Relaxed crystal structures

CaFe2O4 (P21/m), relaxed in r2SCAN+U:
{"group": "P2_1/m", "cell": {"a": 5.172, "b": 5.954, "c": 5.809, "beta": 106.87}, "sites": [["Ca", "2e", 0.6932, 0.25, 0.4949], ["Fe", "2a", 0, 0, 0], ["Fe", "2e", 0.4853, 0.25, 0.9647], ["O", "4f", 0.4017, 0.0032, 0.2089], ["O", "2e", 0.8757, 0.25, 0.1783], ["O", "2e", 0.0943, 0.25, 0.8018]]}

CaFe2O4 (C2/c), relaxed in r2SCAN+U:
{"group": "C2/c", "cell": {"a": 11.533, "b": 5.961, "c": 5.202, "beta": 106.44}, "sites": [["Ca", "4e", 0, 0.1894, 0.25], ["Fe", "8f", 0.2524, 0.3758, 0.2459], ["O", "8f", 0.1449, 0.883, 0.5211], ["O", "8f", 0.1567, 0.3775, 0.5221]]}

CaFe2O4 (P-1), relaxed in r2SCAN+U:
{"group": "P-1", "cell": {"a": 5.149, "b": 5.993, "c": 5.82, "alpha": 74.42, "beta": 80.85, "gamma": 89.4}, "sites": [["Ca", "2i", 0.6827, 0.2407, 0.4989], ["Fe", "2i", 0.7581, 0.3891, 0.9678], ["Fe", "2i", 0.2462, 0.1265, -0.0048], ["O", "2i", 0.5446, 0.0748, 0.1994], ["O", "2i", 0.5488, 0.5712, 0.2075], ["O", "2i", 0.0379, 0.3205, 0.1896], ["O", "2i", 0.0593, 0.8277, 0.1971]]}

FeSbO4 (Cm), relaxed in r2SCAN+U:
{"group": "Cm", "cell": {"a": 9.047, "b": 6.535, "c": 7.31, "beta": 112.1}, "sites": [["Fe", "2a", 0.335, 0, 0.335], ["Fe", "2a", 0.6596, 0, 0.6642], ["Fe", "2a", 0.3337, 0, 0.8224], ["Sb", "2a", -0.0088, 0, -0.018], ["Sb", "2a", 0.6512, 0, 0.1555], ["Sb", "2a", -0.0001, 0, 0.4943], ["O", "4b", 0.1556, 0.1931, 0.1551], ["O", "4b", 0.4962, 0.2001, 0.4931], ["O", "4b", 0.8308, 0.1952, 0.8248], ["O", "2a", 0.0958, 0, 0.7885], ["O", "2a", 0.4284, 0, 0.1251], ["O", "2a", 0.7645, 0, 0.4468], ["O", "2a", 0.889, 0, 0.1903], ["O", "2a", 0.2246, 0, 0.5271], ["O", "2a", 0.5644, 0, 0.8673]]}

FeSbO4 (Cm), relaxed in PBE+U:
{"group": "Cm", "cell": {"a": 9.17, "b": 6.62, "c": 7.418, "beta": 112.28}, "sites": [["Fe", "2a", 0.335, 0, 0.335], ["Fe", "2a", 0.6587, 0, 0.6657], ["Fe", "2a", 0.3332, 0, 0.8224], ["Sb", "2a", -0.0093, 0, -0.0195], ["Sb", "2a", 0.6505, 0, 0.1551], ["Sb", "2a", -0.0005, 0, 0.493], ["O", "4b", 0.1557, 0.1921, 0.1549], ["O", "4b", 0.496, 0.1988, 0.4926], ["O", "4b", 0.8292, 0.1948, 0.8233], ["O", "2a", 0.0958, 0, 0.7874], ["O", "2a", 0.4275, 0, 0.1236], ["O", "2a", 0.7642, 0, 0.4458], ["O", "2a", 0.8883, 0, 0.1892], ["O", "2a", 0.225, 0, 0.5281], ["O", "2a", 0.5623, 0, 0.8664]]}

Ca2Fe3Sb2O12 (C2/m), relaxed in r2SCAN+U:
{"group": "C2/m", "cell": {"a": 5.244, "b": 8.964, "c": 11.077, "beta": 108.02}, "sites": [["Ca", "4i", 0.8445, 0, 0.2615], ["Fe", "2a", 0, 0, 0], ["Fe", "4g", 0, 0.3357, 0], ["Sb", "4h", 0, 0.3327, 0.5], ["O", "4i", 0.4242, 0, 0.1051], ["O", "8j", 0.4019, 0.3469, 0.0936], ["O", "4i", 0.3001, 0, 0.396], ["O", "8j", 0.7456, 0.1847, 0.395]]}

Ca3Fe2O6 (I4/mmm), relaxed in r2SCAN+U:
{"group": "I4/mmm", "cell": {"a": 3.819, "c": 18.808}, "sites": [["Ca", "2b", 0, 0, 0.5], ["Ca", "4e", 0, 0, 0.3194], ["Fe", "4e", 0, 0, 0.101], ["O", "8g", 0, 0.5, 0.0817], ["O", "4e", 0, 0, 0.2008]]}

FeSbO4 (Cmm2), relaxed in r2SCAN+U:
{"group": "Cmm2", "cell": {"a": 6.609, "b": 6.529, "c": 9.266}, "sites": [["Fe", "2a", 0, 0, 0.341], ["Fe", "2a", 0, 0, 0.6659], ["Fe", "2b", 0, 0.5, 0.8238], ["Sb", "2a", 0, 0, -0.005], ["Sb", "2b", 0, 0.5, 0.1648], ["Sb", "2b", 0, 0.5, 0.5035], ["O", "4e", 0, 0.1944, 0.1632], ["O", "4e", 0, 0.1985, 0.4966], ["O", "4e", 0, 0.1958, 0.8371], ["O", "4d", 0.3038, 0, 0.0043], ["O", "4d", 0.3083, 0, 0.3299], ["O", "4d", 0.3034, 0, 0.6626]]}
